Relaxed crystal structures

V2Cd2C (P-3m1), relaxed in r2SCAN:
{"group": "P-3m1", "cell": {"a": 3.008, "c": 9.321}, "sites": [["C", "1a", 0, 0, 0], ["V", "2d", "1/3", "2/3", 0.109], ["Cd", "2d", "1/3", "2/3", 0.6382]]}

V4Cd2C3 (P-3m1), relaxed in r2SCAN:
{"group": "P-3m1", "cell": {"a": 2.941, "c": 14.424}, "sites": [["C", "1a", 0, 0, 0], ["V", "2d", "1/3", "2/3", 0.0844], ["C", "2d", "1/3", "2/3", 0.8299], ["V", "2c", 0, 0, 0.2403], ["Cd", "2d", "1/3", "2/3", 0.4061]]}

V6Cd3C4 (P-31m), relaxed in r2SCAN:
{"group": "P-31m", "cell": {"a": 5.114, "c": 14.329}, "sites": [["C", "2c", "1/3", "2/3", 0], ["V", "6k", 0.3588, 0, 0.0862], ["C", "6k", 0.6686, 0, 0.1679], ["V", "2e", 0, 0, 0.2349], ["V", "4h", "1/3", "2/3", 0.2423], ["Cd", "6k", 0.3312, 0, 0.4058]]}

V2CdC (P-3m1), relaxed in r2SCAN:
{"group": "P-3m1", "cell": {"a": 2.936, "c": 14.021}, "sites": [["V", "2d", "1/3", "2/3", 0.081], ["C", "2c", 0, 0, 0.1604], ["V", "2d", "1/3", "2/3", 0.7631], ["Cd", "2d", "1/3", "2/3", 0.4059]]}

V4Cd2C3 (R-3m), no spin, relaxed in r2SCAN:
{"group": "R-3m", "cell": {"a": 2.945, "c": 42.987}, "sites": [["C", "3a", 0, 0, 0], ["V", "6c", 0, 0, 0.3051], ["C", "6c", 0, 0, 0.3904], ["V", "6c", 0, 0, 0.0806], ["Cd", "6c", 0, 0, 0.1973]]}

V16Cd8C11 (R-3m), relaxed in r2SCAN:
{"group": "R-3m", "cell": {"a": 5.918, "c": 42.596}, "sites": [["C", "9e", 0.5, 0, 0], ["V", "6c", 0, 0, 0.307], ["V", "18h", 0.4918, 0.5082, 0.3045], ["C", "6c", 0, 0, 0.39], ["C", "18h", 0.5011, 0.4989, 0.3899], ["V", "6c", 0, 0, 0.0793], ["V", "18h", 0.5021, 0.4979, 0.0804], ["Cd", "6c", 0, 0, 0.197], ["Cd", "18h", 0.5002, 0.4998, 0.1974]]}

V16Cd8C11 (R-3m), relaxed in PBEsol:
{"group": "R-3m", "cell": {"a": 5.874, "c": 42.257}, "sites": [["C", "9e", 0.5, 0, 0], ["V", "6c", 0, 0, 0.3065], ["V", "18h", 0.4926, 0.5074, 0.3044], ["C", "6c", 0, 0, 0.39], ["C", "18h", 0.5007, 0.4993, 0.3898], ["V", "6c", 0, 0, 0.0795], ["V", "18h", 0.5017, 0.4983, 0.0807], ["Cd", "6c", 0, 0, 0.1971], ["Cd", "18h", 0.5002, 0.4998, 0.1974]]}

V16Cd8C11 (P2/m), relaxed in r2SCAN:
{"group": "P2/m", "cell": {"a": 5.117, "b": 5.923, "c": 14.339, "beta": 96.96}, "sites": [["C", "1b", 0, 0.5, 0], ["C", "2j", 0.5, 0.2473, 0], ["V", "2m", 0.6689, 0, 0.0867], ["V", "2n", 0.6983, 0.5, 0.0802], ["V", "4o", 0.2028, 0.2644, 0.0878], ["C", "2m", 0.3866, 0, 0.169], ["C", "2n", 0.3876, 0.5, 0.1707], ["C", "4o", 0.8892, 0.249, 0.1694], ["V", "2m", 0.0796, 0, 0.2373], ["V", "2n", 0.0724, 0.5, 0.2421], ["V", "4o", 0.5819, 0.2518, 0.2417], ["Cd", "2m", 0.8031, 0, 0.4074], ["Cd", "2n", 0.8009, 0.5, 0.409], ["Cd", "4o", 0.3013, 0.2495, 0.4072]]}

V16Cd8C11 (R-3m), relaxed in r2SCAN:
{"group": "R-3m", "cell": {"a": 5.893, "c": 86.305}, "sites": [["V", "6c", 0, 0, 0.68], ["V", "18h", 0.5013, 0.4987, 0.6794], ["C", "6c", 0, 0, 0.0252], ["C", "18h", 0.5011, 0.4989, 0.0252], ["V", "6c", 0, 0, 0.3731], ["V", "18h", 0.5075, 0.4925, 0.3722], ["C", "18h", 0.5001, 0.4999, 0.7197], ["V", "6c", 0, 0, 0.0661], ["V", "18h", 0.4925, 0.5075, 0.0672], ["C", "6c", 0, 0, 0.4143], ["C", "18h", 0.4992, 0.5008, 0.4144], ["V", "6c", 0, 0, 0.7589], ["V", "18h", 0.4981, 0.5019, 0.7595], ["Cd", "6c", 0, 0, 0.1204], ["Cd", "18h", 0.5002, 0.4998, 0.1202], ["Cd", "6c", 0, 0, 0.8178], ["Cd", "18h", 0.5001, 0.4999, 0.8176]]}

V3Cd4C2 (R-3m), relaxed in r2SCAN:
{"group": "R-3m", "cell": {"a": 3.001, "c": 50.696}, "sites": [["V", "3a", 0, 0, 0], ["C", "6c", 0, 0, 0.3578], ["V", "6c", 0, 0, 0.2901], ["Cd", "6c", 0, 0, 0.0897], ["Cd", "6c", 0, 0, 0.1924]]}

V2Cd2C (P-3m1), relaxed in r2SCAN:
{"group": "P-3m1", "cell": {"a": 2.96, "c": 19.228}, "sites": [["V", "2d", "1/3", "2/3", 0.059], ["C", "2c", 0, 0, 0.1164], ["V", "2d", "1/3", "2/3", 0.8284], ["Cd", "2d", "1/3", "2/3", 0.2936], ["Cd", "2d", "1/3", "2/3", 0.5693]]}
